Relaxed structures: amorphous SiO2/HfO2 with an oxide layer of 75% Y and 25% V

Each slab has the added oxide between SiO2 below and HfO2 above. Learned potentials melted, quenched and relaxed it. DFT then relaxed only its middle, for up to 12 steps.

A slab (Hf24O110Si24V2Y6), relaxed in r2SCAN:
166
Lattice="10.5 0 0 0 10.5 0 0 0 29" pbc="T T F"
O 3.533 9.895 5.014
O 1.272 0.677 5.103
O 3.287 2.171 5.07
O 3.229 7.18 5.364
O 9.991 2.781 5.457
Si 2.821 0.724 5.617
O 2.45 4.68 5.581
O 9.232 0.253 5.806
O 5.011 3.895 5.758
Si 0.002 1.269 5.864
O 7.404 2.807 5.914
Si 3.462 3.5 5.977
Si 3.416 8.642 6.045
Si 2.376 6.126 6.275
Si 8.826 3.444 6.385
O 0.836 6.633 6.437
O 8.62 5.064 6.484
Si 6.089 3.212 6.761
O 1.993 8.897 6.841
O 7.237 9.408 6.932
O 4.726 8.61 6.978
Si 8.752 9.887 7.106
O 3.221 0.674 7.224
O 6.768 6.92 7.178
O 9.786 8.64 7.278
O 0.48 1.343 7.424
Si 0.744 7.982 7.367
O 5.498 1.942 7.584
O 3.233 3.182 7.576
Si 7.53 5.58 7.6
Si 6.188 8.374 7.596
O 6.457 4.384 7.813
O 3.021 6.167 7.79
O 9.069 2.975 7.927
Si 3.953 1.817 8.125
O 8.807 0.345 8.425
Si 9.789 1.639 8.484
O 1.145 7.628 8.902
O 8.264 5.922 8.994
Si 2.492 6.771 9.213
O 6.097 8.509 9.21
O 3.948 1.496 9.702
O 3.705 7.618 9.841
O 10.303 1.787 10.001
O 2.05 5.675 10.309
Si 7.542 5.804 10.415
Si 5.234 7.724 10.351
O 5.922 6.213 10.463
O 7.541 4.374 11.074
O 8.013 1.361 11.244
Si 4.179 1.673 11.306
Si 9.637 1.276 11.388
O 8.248 6.943 11.386
O 4.403 3.186 11.721
O 5.292 8.354 11.801
O 5.524 0.857 11.918
Si 1.652 5.544 11.857
O 2.965 0.842 12.046
O 10.095 10.381 11.986
O 1.517 3.97 12.123
O 0.247 6.247 12.281
Y 5.918 4.456 12.431
Si 7.028 1.277 12.511
O 9.957 2.366 12.586
O 2.85 6.176 12.765
V 9.082 6.521 12.851
Si 0.67 3.223 13.264
O 6.983 2.675 13.363
O 7.379 0.049 13.523
Y 5.29 9.538 13.487
Si 2.495 0.802 13.612
O 8.066 5.376 13.613
O 9.09 7.901 13.743
O 1.736 2.193 13.965
Y 9.773 10.022 14.041
O 5.147 5.955 14.082
Si 3.589 6.555 14.143
O 1.571 10.071 14.101
O 10.417 4.18 14.284
O 3.946 0.691 14.407
O 3.589 8.125 14.501
Y 8.522 3.451 14.851
O 9.961 1.552 15.431
O 4.847 3.284 15.445
O 3.077 5.69 15.436
O 5.559 9.714 15.772
Hf 5.292 5.095 15.979
O 0.026 8.782 16.013
Hf 4.724 1.453 16.184
O 7.649 8.05 16.233
Y 2.169 9.067 16.151
Si 0.778 1.94 16.298
O 2.103 0.903 16.351
O 1.315 3.454 16.361
O 7.232 4.772 16.351
O 6.656 1.518 16.614
V 6.132 8.54 16.842
O 5.108 7.18 16.984
Hf 2.286 4.955 17.209
Hf 9.257 8.318 17.388
O 4.258 4.992 17.74
O 9.407 6.334 17.804
O 1.774 6.754 17.788
O 3.969 10.189 17.797
O 0.477 1.668 17.928
O 3.877 2.35 17.858
O 9.014 3.136 17.908
O 8.91 10.272 17.988
Hf 7.758 1.525 18.247
Hf 8 4.926 18.281
O 6.474 9.052 18.445
O 1.388 9.656 18.433
Hf 2.384 0.93 18.498
O 6.676 3.416 18.845
O 1.321 4.333 19.001
O 6.676 6.166 19.132
Hf 4.804 6.344 19.319
O 6.234 1.064 19.492
Hf 4.959 2.859 19.526
Hf 10.452 2.958 19.529
Y 0.37 6.35 19.489
Hf 5.005 9.948 19.524
O 9.699 8.306 19.612
Hf 10.327 10.261 19.551
O 9.029 1.357 20.035
O 9.256 4.684 20.017
O 4.079 8.143 19.974
O 3.793 1.102 20.076
O 1.177 1.29 20.13
O 4.061 4.643 20.12
O 5.084 2.946 21.68
O 10.337 2.94 21.696
O 5.085 6.447 21.676
O 10.336 6.443 21.697
O 5.083 9.948 21.679
O 10.335 9.939 21.694
O 2.559 2.946 21.878
O 7.81 2.949 21.885
O 2.556 6.446 21.873
O 7.812 6.45 21.885
O 2.556 9.943 21.875
O 7.809 9.952 21.886
Hf 3.676 1.195 22.161
Hf 8.927 1.198 22.18
Hf 3.675 4.698 22.16
Hf 8.927 4.698 22.181
Hf 3.675 8.195 22.158
Hf 8.927 8.201 22.179
Hf 1.096 2.942 23.275
Hf 6.337 2.949 23.268
Hf 1.095 6.443 23.275
Hf 6.337 6.45 23.265
Hf 1.094 9.941 23.273
Hf 6.335 9.951 23.268
O 5.045 1.202 23.636
O 10.304 1.192 23.649
O 5.044 4.703 23.635
O 5.044 8.2 23.632
O 2.246 1.192 23.693
O 7.487 1.202 23.703
O 2.242 4.697 23.693
O 7.484 4.7 23.698
O 10.299 4.691 23.654
O 2.243 8.19 23.693
O 7.484 8.202 23.699
O 10.3 8.199 23.652

A slab (Hf24O110Si24V2Y6), relaxed in r2SCAN:
166
Lattice="10.5 0 0 0 10.5 0 0 0 29" pbc="T T F"
O 6.418 1.572 5.083
O 6.151 4.342 5.109
O 4.098 6.416 5.084
O 1.29 6.825 5.128
O 9.166 7.465 5.228
O 8.534 3.008 5.256
O 7.341 9.453 5.39
O 4.811 10.078 5.648
O 0.769 2.7 5.655
Si 6.956 3.012 5.652
O 10.021 4.987 5.718
Si 5.498 5.743 5.716
O 6.619 6.899 5.66
Si 6.309 0.128 5.842
Si 2.75 7.057 5.823
Si 10.364 6.546 5.858
Si 7.791 7.989 5.943
O 2.642 0.963 6.113
Si 9.867 3.431 6.063
O 2.774 8.665 6.054
Si 3.431 10.082 6.477
Si 2.055 2.389 6.611
O 3.116 3.634 6.631
O 5.06 5.32 7.223
O 2.64 6.227 7.217
O 6.863 2.955 7.285
O 6.517 0.387 7.427
O 10.346 6.828 7.469
O 9.66 3.035 7.638
Si 3.524 4.917 7.576
O 8.091 8.083 7.55
O 3.594 10.123 8.083
O 1.585 2.335 8.169
Si 6.589 1.735 8.313
Si 9.029 7.041 8.389
O 8.13 5.674 8.563
Si 0.127 2.498 8.825
O 5.055 1.674 8.955
O 3.514 4.595 9.141
Si 4.458 0.202 9.328
O 10.315 1.044 9.496
O 7.6 1.757 9.579
O 6.235 4.002 9.635
Si 7.043 5.426 9.799
O 9.51 7.615 9.785
O 5.653 9.749 9.853
O 0.098 3.56 10.02
O 1.393 9.383 10.028
Si 4.793 4.695 10.116
O 5.568 6.176 10.076
O 3.522 0.281 10.646
Si 0.292 10.466 10.574
O 7.339 8.319 11.06
Si 8.928 8.309 11.119
Si 7.511 1.836 11.22
O 7.818 5.508 11.229
O 9.527 9.779 11.238
Si 6.315 9.554 11.338
Si 2.422 9.785 11.259
O 4.227 4.07 11.488
Si 10.293 3.393 11.606
O 7.266 0.334 11.718
O 8.907 2.506 11.755
O 1.279 0.363 11.882
O 6.282 2.622 11.923
O 10.154 4.902 12.143
O 2.726 8.599 12.281
O 1.001 2.82 12.446
Si 8.917 5.859 12.358
O 9.397 7.392 12.355
Si 4.878 3.069 12.592
O 5.387 9.31 12.584
O 3.94 1.906 13.275
Hf 1.675 1.662 13.878
O 5.159 3.945 13.927
O 8.374 5.606 13.885
V 2.611 8.644 14.104
O 2.137 10.25 14.406
Y 5.768 9.866 14.639
O 1.483 7.623 14.783
O 4.022 8.353 14.941
O 6.504 1.525 15.005
O 0.001 1.753 14.996
O 0.477 4.862 15.021
O 7.903 9.5 14.97
Y 6.537 5.023 15.111
Hf 4.564 2.34 15.424
O 2.515 2.721 15.371
V 9.507 5.461 15.38
Y 8.543 0.998 15.737
O 6.318 6.969 15.895
O 4.37 0.481 16.061
O 8.525 4.3 16.106
O 9.529 7.032 16.12
O 5.563 3.729 16.525
Hf 8.05 8.405 16.645
Y 0.709 3.116 16.698
Y 1.417 7.06 16.923
O 6.236 9.39 16.977
O 9.268 9.834 17.214
O 3.416 6.287 17.474
O 0.316 5.208 17.588
Hf 5.239 7.374 17.555
O 9.459 1.918 17.708
Hf 5.074 0.205 17.969
O 1.53 1.596 17.992
O 4.134 2.094 17.994
O 1.243 8.865 18.115
O 3.981 8.947 18.065
O 7.166 7.527 18.331
Hf 0.244 0.108 18.453
Hf 5.719 3.387 18.486
O 6.698 1.489 18.553
O 5.489 5.483 18.596
O 7.437 3.893 19.347
O 2.054 3.972 19.378
Hf 3.516 5.503 19.446
Hf 8.5 2.121 19.479
Hf 2.799 1.924 19.565
Hf 0.362 5.3 19.564
O 1.849 6.771 19.558
Hf 2.714 8.82 19.625
Y 7.374 6.044 19.841
O 4.265 0.258 19.92
O 1.74 0.1 19.952
O 9.53 0.413 19.998
O 9.538 6.716 19.986
O 4.436 3.613 20.067
O 9.858 3.596 20.091
O 4.373 7.282 20.068
O 3.104 1.911 21.701
O 8.354 1.911 21.703
O 3.104 5.413 21.701
O 8.354 5.412 21.703
O 3.105 8.911 21.7
O 8.354 8.909 21.702
O 0.381 1.908 21.903
O 5.633 1.91 21.899
O 0.382 5.408 21.901
O 5.633 5.409 21.898
O 0.382 8.909 21.9
O 5.632 8.911 21.897
Hf 4.521 0.161 22.185
Hf 9.771 0.156 22.188
Hf 4.521 3.661 22.184
Hf 9.77 3.657 22.189
Hf 4.52 7.16 22.183
Hf 9.77 7.158 22.188
Hf 1.857 1.908 23.288
Hf 7.106 1.909 23.288
Hf 1.857 5.407 23.288
Hf 7.107 5.409 23.288
Hf 1.858 8.907 23.287
Hf 7.106 8.909 23.287
O 0.712 0.157 23.713
O 3.154 0.16 23.657
O 5.961 0.161 23.71
O 8.403 0.158 23.66
O 0.712 3.658 23.716
O 3.153 3.66 23.656
O 5.961 3.661 23.712
O 8.402 3.661 23.662
O 0.714 7.158 23.713
O 3.154 7.16 23.659
O 5.962 7.16 23.71
O 8.403 7.16 23.663

A slab (Hf24O110Si24V2Y6), relaxed in r2SCAN:
166
Lattice="10.5 0 0 0 10.5 0 0 0 30" pbc="T T F"
O 2.559 4.74 5.492
O 4.433 6.752 5.506
O 5.259 4.156 5.562
O 10.474 4.151 5.829
Si 4.066 5.213 5.94
O 2.59 8.597 5.939
O 5.955 1.586 6.047
O 5.133 9.379 6.002
O 7.864 3.404 6.24
O 10.284 9.016 6.217
Si 4.122 8.143 6.345
Si 6.244 3.152 6.426
Si 1.242 4.993 6.444
O 0.971 6.608 6.475
O 7.634 10.082 6.503
Si 1.165 8.214 6.646
Si 6.064 0.06 6.66
Si 9.262 3.897 6.904
Si 8.955 9.348 7.143
O 3.843 5.244 7.539
O 9.126 5.378 7.546
O 8.441 7.936 7.716
O 4.256 7.725 7.943
O 5.896 3.523 7.972
O 1.379 4.453 7.996
O 9.848 2.943 8.119
O 5.434 0.229 8.16
O 1.408 8.662 8.18
O 6.817 6.023 8.32
Si 8.358 6.497 8.396
O 9.446 10.3 8.357
Si 3.867 6.323 8.733
Si 6.134 4.733 9.034
Si 0.545 3.571 9.093
O 1.651 2.467 9.501
O 0.347 6.827 9.453
Si 5.69 0.885 9.639
O 7.373 1.061 9.576
Si 1.502 7.912 9.59
O 4.41 1.928 9.735
O 4.83 5.481 9.749
Si 8.73 0.15 9.8
O 2.792 6.888 9.821
O 8.545 6.368 10.003
O 7.018 4.153 10.249
O 10.412 4.409 10.3
Si 2.97 2.289 10.478
Si 10.008 5.953 10.508
O 8.304 9.278 10.64
O 9.974 0.791 10.653
O 1.331 8.955 10.788
O 5.553 0.146 11.107
O 2.467 0.975 11.343
O 3.119 3.599 11.341
V 0.951 0.097 11.424
Si 6.892 3.947 11.876
O 6.544 2.384 11.977
O 10.275 6.465 11.965
Y 3.846 5.407 12.115
Si 7.883 9.075 12.214
Si 6.24 0.892 12.412
O 5.79 4.903 12.472
O 6.556 8.168 12.476
O 8.271 4.146 12.706
O 7.605 0.076 12.769
O 0.617 10.394 12.941
O 0.337 4.089 13.056
O 9.035 8.442 13.158
O 4.152 7.403 13.337
Si 10.051 7.201 13.383
O 5.391 0.959 13.767
Si 9.434 4.415 13.777
Si 5.644 7.841 13.797
O 0.955 7.61 13.942
O 2.988 4.892 14.104
O 9.329 6.021 14.306
O 2.113 1.755 14.357
Hf 1.512 3.617 14.568
O 6.23 6.665 14.743
O 5.617 9.124 14.822
Y 2.652 6.98 14.964
Si 5.632 0.217 15.201
O 9.676 3.698 15.227
O 6.977 0.625 16.027
O 2.26 9.147 15.961
O 4.343 0.625 16.068
Hf 2.425 0.858 16.07
O 1.359 5.359 16.07
O 1.74 2.859 16.563
Hf 6.138 6.281 16.653
O 10.394 7.875 16.703
O 7.359 4.769 16.816
Y 9.627 5.422 16.785
O 4.012 6.505 16.86
Y 8.573 9.849 16.905
O 0.339 0.08 16.975
O 7.205 7.922 17.2
V 1.074 8.962 17.2
Hf 2.732 4.517 17.352
O 4.501 3.631 17.721
Y 7.114 2.662 17.862
O 2.524 1.017 18.156
O 8.679 1.107 18.363
Y 0.402 1.948 18.515
O 9.7 3.864 18.535
O 2.018 8.506 18.541
O 2.315 5.918 18.71
O 5.63 1.307 18.792
O 8.932 6.347 18.772
O 5.722 6.361 18.81
Hf 3.787 7.417 18.843
O 9.062 9.07 18.884
Hf 3.825 2.145 19.144
O 2.013 3.439 19.093
Hf 7.5 7.7 19.243
O 4.935 8.937 19.259
O 7.167 3.881 19.754
Hf 9.042 4.956 20.136
Hf 8.883 0.073 20.28
Hf 2.245 4.937 20.435
Hf 5.673 5.004 20.377
Hf 5.65 10.467 20.361
O 4.079 3.808 20.485
O 0.045 1.166 20.558
O 7.258 9.143 20.588
O 3.815 6.422 20.709
O 3.968 1.034 20.813
O 0.363 5.645 20.753
O 7.386 6.274 20.829
O 7.321 1.165 20.851
O 2.096 5.105 22.463
O 5.597 5.105 22.463
O 9.098 5.105 22.462
O 2.097 10.354 22.465
O 5.596 10.354 22.465
O 9.099 10.354 22.465
O 2.097 2.379 22.657
O 5.597 2.38 22.659
O 9.095 2.38 22.657
O 2.096 7.631 22.655
O 5.597 7.631 22.658
O 9.097 7.63 22.657
Hf 0.345 1.265 22.947
Hf 3.846 1.265 22.948
Hf 7.346 1.265 22.948
Hf 0.346 6.515 22.945
Hf 3.846 6.516 22.945
Hf 7.346 6.516 22.946
Hf 2.097 3.851 24.046
Hf 5.597 3.852 24.047
Hf 9.097 3.852 24.046
Hf 2.097 9.101 24.047
Hf 5.598 9.101 24.048
Hf 9.098 9.101 24.048
O 0.346 5.146 24.42
O 3.846 5.145 24.42
O 7.348 5.145 24.419
O 0.347 10.396 24.422
O 3.847 10.395 24.423
O 7.346 10.394 24.422
O 0.346 2.704 24.469
O 3.847 2.704 24.472
O 7.346 2.703 24.475
O 0.347 7.953 24.471
O 3.846 7.953 24.472
O 7.347 7.953 24.474

A slab (Hf24O110Si24V2Y6), relaxed in r2SCAN:
166
Lattice="10.5 0 0 0 10.5 0 0 0 29" pbc="T T F"
O 8.712 0.802 5.042
O 3.571 0.845 5.209
O 0.924 1.578 5.157
O 3.072 6.178 5.198
O 9.361 3.34 5.284
O 2.744 3.464 5.298
O 6.132 10.405 5.44
O 8.337 8.736 5.484
Si 9.87 1.815 5.622
O 0.664 5.128 5.605
Si 2.43 1.911 5.726
O 8.807 6.131 5.694
O 4.128 8.732 5.668
Si 2.249 4.91 5.846
Si 7.721 10.218 5.786
Si 9.651 4.77 6.028
Si 4.583 10.281 5.967
Si 3.612 7.319 6.254
Si 8.448 7.494 6.524
O 4.711 6.505 7.132
O 9.931 1.533 7.225
O 7.008 7.413 7.218
O 2.352 7.602 7.264
O 2.51 1.845 7.353
O 7.852 10.403 7.398
O 2.392 4.998 7.471
O 4.439 0.126 7.57
O 9.295 4.494 7.6
O 9.434 7.773 7.802
O 7.606 2.42 7.894
O 6.715 4.896 7.982
Si 6.062 6.389 7.993
Si 8.604 1.15 8.079
Si 2.115 6.365 8.303
Si 3.667 1.329 8.372
Si 7.96 3.932 8.353
O 4.771 2.489 8.748
O 0.643 6.226 8.94
Si 10.218 7.536 9.144
O 0.797 8.745 9.339
O 2.749 0.445 9.451
O 5.921 6.869 9.522
O 9.052 0.831 9.569
O 3.056 6.515 9.62
O 8.308 4.381 9.929
Si 1.806 9.8 10.14
O 9.056 7.084 10.199
Si 4.505 3.076 10.329
O 2.871 3.167 10.319
O 5.162 4.554 10.461
O 0.223 2.465 10.767
Si 9.959 1.018 10.933
Si 8.575 5.68 10.901
Si 5.67 6.018 10.87
O 2.886 8.846 10.913
Si 3.083 7.255 11.049
O 0.685 10.463 11.07
Si 1.668 2.871 11.401
O 5.087 2.209 11.566
O 7.114 5.959 11.677
O 4.518 6.821 11.716
O 9.751 5.503 11.998
O 8.909 0.744 12.086
O 1.914 6.798 12.118
O 1.529 4.292 12.165
O 2.15 1.798 12.45
Y 6.963 1.262 12.606
Si 0.766 5.622 12.558
O 4.947 10.34 12.94
O 7.861 3.1 13.139
Y 3.778 1.777 13.704
O 0.754 6.027 14.094
O 6.329 8.293 14.053
V 5.378 9.622 14.4
Si 8.641 3.303 14.497
O 10.244 2.931 14.565
Hf 2.731 6.952 14.587
O 6.663 0.435 14.716
O 4.535 5.904 14.705
Y 6.749 6.185 14.716
O 5.243 3.11 14.911
O 2.622 3.371 14.942
O 3.888 8.638 14.932
O 1.697 0.903 15.098
O 8.484 4.818 15.071
V 1.242 2.49 15.415
O 4.386 0.513 15.601
O 1.476 8.151 15.601
O 7.897 2.503 15.747
O 8.219 7.338 15.866
O 2.361 5.707 16.051
Hf 5.898 1.79 16.179
Y 0.07 6.546 16.156
Hf 4.088 4.627 16.266
Y 2.584 9.813 16.408
O 6.237 5.1 16.779
O 1.158 2.67 17.09
Hf 7.97 4.01 17.206
Si 7.923 8.214 17.177
O 6.538 9.076 17.242
O 4.265 2.833 17.348
O 9.459 5.232 17.442
O 9.24 9.126 17.388
O 3.989 5.865 18.047
O 6.724 2.339 18.061
O 9.33 2.61 18.226
O 3.99 9.696 18.221
O 0.868 6.355 18.377
O 1.138 9.79 18.415
O 7.866 7.219 18.509
Y 5.998 5.951 19.032
Hf 0.804 2.666 19.117
Hf 5.91 9.66 19.082
Hf 9.753 9.655 19.211
O 7.776 0.102 19.347
O 7.776 4.534 19.255
Hf 9.485 5.988 19.32
Hf 4.042 2.641 19.353
O 2.409 3.932 19.383
Hf 2.512 6.037 19.364
O 2.376 1.377 19.515
Hf 8.069 2.126 19.591
Hf 2.68 9.767 19.691
O 5.102 0.877 19.943
O 5.487 7.958 19.943
O 10.179 1.053 19.983
O 5.097 4.214 20.005
O 10.421 4.311 20.016
O 2.494 7.87 20.039
O 10.064 7.881 20.014
O 3.758 2.602 21.581
O 9.012 2.62 21.581
O 3.763 6.091 21.587
O 9.015 6.119 21.579
O 3.757 9.614 21.59
O 9.009 9.609 21.589
O 1.034 2.613 21.783
O 6.287 2.611 21.769
O 1.042 6.114 21.78
O 6.288 6.107 21.77
O 1.036 9.61 21.795
O 6.282 9.612 21.785
Hf 5.166 0.863 22.071
Hf 10.423 0.863 22.073
Hf 5.167 4.357 22.065
Hf 10.422 4.366 22.066
Hf 5.174 7.857 22.069
Hf 10.422 7.861 22.078
Hf 2.506 2.609 23.17
Hf 7.751 2.615 23.161
Hf 2.506 6.105 23.172
Hf 7.756 6.111 23.161
Hf 2.507 9.609 23.179
Hf 7.754 9.613 23.169
O 3.796 0.862 23.547
O 9.042 0.869 23.535
O 3.796 4.348 23.541
O 9.043 4.37 23.532
O 3.798 7.853 23.535
O 9.046 7.862 23.545
O 1.355 0.863 23.604
O 6.604 0.868 23.594
O 1.353 4.363 23.599
O 6.601 4.362 23.59
O 1.358 7.855 23.609
O 6.607 7.859 23.593

A slab (Hf24O110Si24V2Y6), relaxed in r2SCAN:
166
Lattice="10.5 0 0 0 10.5 0 0 0 29" pbc="T T F"
O 4.519 5.859 5.035
O 4.384 8.617 5.136
O 6.736 7.377 5.174
O 4.951 3.143 5.369
O 8.844 5.83 5.512
O 5.227 0.574 5.571
Si 5.155 7.275 5.558
O 8.979 3.137 5.711
O 2.621 10.382 5.824
O 0.638 4.596 5.968
Si 4.517 4.554 6.026
Si 4.161 9.939 6.043
Si 8.043 7.101 6.109
O 8.569 0.456 6.217
Si 9.541 4.578 6.228
O 9.036 8.365 6.17
O 1.422 2.11 6.279
Si 5.426 1.963 6.386
Si 8.461 1.982 6.733
O 3.075 4.313 6.719
Si 1.624 3.633 6.833
Si 1.598 0.597 6.859
O 6.899 2.22 6.952
Si 9.264 9.726 7.007
O 5.689 4.797 7.133
O 0.322 10.137 7.052
O 5.017 7.252 7.184
O 7.51 6.721 7.606
O 4.508 1.939 7.74
O 4.37 9.854 7.682
O 9.303 4.631 7.861
Si 6.006 6.187 7.905
O 9.339 2.092 8.114
O 2.257 0.732 8.338
O 1.1 3.578 8.386
Si 3.866 0.668 8.524
O 8.564 9.489 8.475
Si 10.008 3.449 8.746
O 5.804 6.038 9.476
O 6.422 3.417 9.915
O 4.399 0.648 10.052
Si 8.773 9.694 10.058
O 9.733 3.268 10.343
O 2.235 9.34 10.336
O 4.025 4.327 10.437
Si 5.611 4.72 10.403
O 8.626 0.806 10.536
O 10.086 8.927 10.514
O 7.441 9.079 10.743
Y 6.203 1.582 10.833
Si 1.073 8.617 11.13
O 1.355 7.013 11.293
Si 9.185 2.149 11.387
O 2.488 2.292 11.519
Si 3.412 3.56 11.743
Y 2.89 0.242 11.787
O 6.12 5.151 11.894
O 8.197 6.814 11.93
Si 7.165 8.056 11.973
O 7.835 2.58 12.226
O 5.553 7.966 12.17
O 10.303 1.654 12.444
O 2.499 4.748 12.448
O 4.812 2.976 12.498
Si 1.395 5.916 12.477
O 10.374 5.369 12.62
O 1.084 9.374 12.579
O 6.018 0.45 12.881
Si 9.053 6.145 13.175
Hf 6.564 3.95 13.342
O 7.439 8.823 13.414
O 3.576 9.748 13.752
O 1.748 6.747 13.869
Hf 5.296 8.878 13.913
O 8.15 5.049 13.96
Si 10.198 1.486 14.066
O 9.497 7.398 14.101
V 7.033 0.779 14.227
O 8.842 0.48 14.287
Y 1.577 9.085 14.63
O 0.894 0.711 14.822
O 6.744 2.296 14.834
O 10.069 2.904 14.782
O 4.727 7.242 14.927
O 5.615 4.64 15.043
Hf 8.544 8.739 15.186
O 6.475 10.111 15.338
Si 1.706 6.18 15.428
O 2.945 5.113 15.621
V 4.594 5.752 15.744
O 0.257 5.637 15.783
O 10.308 8.964 16.1
O 2.188 7.533 16.182
O 7.401 7.596 16.207
Hf 9.64 4.051 16.392
O 8.941 2.113 17.019
Y 0.467 1.324 17.095
O 4.908 6.068 17.389
O 0.712 3.701 17.563
O 8.152 4.479 17.681
Y 6.909 2.456 17.855
O 4.989 1.112 17.983
O 2.373 1.673 17.995
O 4.773 3.457 18.016
Hf 10.451 8.147 18.036
O 5.252 8.788 18.04
O 8.593 9.372 17.964
O 1.612 9.485 18.004
Y 3.232 7.683 18.219
Hf 7.079 7.819 18.178
O 1.129 6.537 18.435
O 8.944 6.867 18.602
Si 3.795 2.139 18.66
O 10.451 0.914 19.249
Hf 1.522 4.719 19.167
O 7.074 0.913 19.373
Hf 5.019 4.909 19.391
O 6.575 6.225 19.363
O 3.322 5.883 19.494
Hf 5.271 10.221 19.45
Hf 8.39 5.177 19.572
Hf 1.813 0.044 19.696
Hf 8.736 10.416 19.686
O 3.248 3.398 19.819
O 3.614 0.93 19.911
O 6.859 3.72 19.883
O 10.393 8.947 19.932
O 3.352 8.995 19.942
O 10.26 4.341 19.982
O 6.978 8.958 19.96
O 1.62 7.163 21.528
O 5.114 7.158 21.532
O 8.612 7.16 21.529
O 1.624 1.907 21.553
O 5.116 1.905 21.554
O 8.611 1.905 21.555
O 1.62 4.434 21.738
O 5.116 4.431 21.748
O 8.617 4.431 21.743
O 1.623 9.69 21.726
O 5.125 9.688 21.729
O 8.62 9.688 21.727
Hf 3.368 3.316 22.04
Hf 6.865 3.317 22.041
Hf 10.369 3.319 22.035
Hf 3.372 8.571 22.008
Hf 6.871 8.57 22.01
Hf 10.371 8.573 22.006
Hf 1.623 0.649 23.13
Hf 5.123 0.649 23.133
Hf 8.621 0.649 23.132
Hf 1.62 5.912 23.117
Hf 5.116 5.912 23.124
Hf 8.618 5.911 23.119
O 3.37 1.943 23.514
O 6.865 1.946 23.515
O 10.37 1.945 23.505
O 3.365 7.203 23.485
O 6.865 7.204 23.487
O 10.367 7.203 23.478
O 3.374 9.999 23.544
O 6.875 10 23.549
O 10.372 10.001 23.544
O 3.365 4.761 23.56
O 6.868 4.764 23.558
O 10.37 4.764 23.553
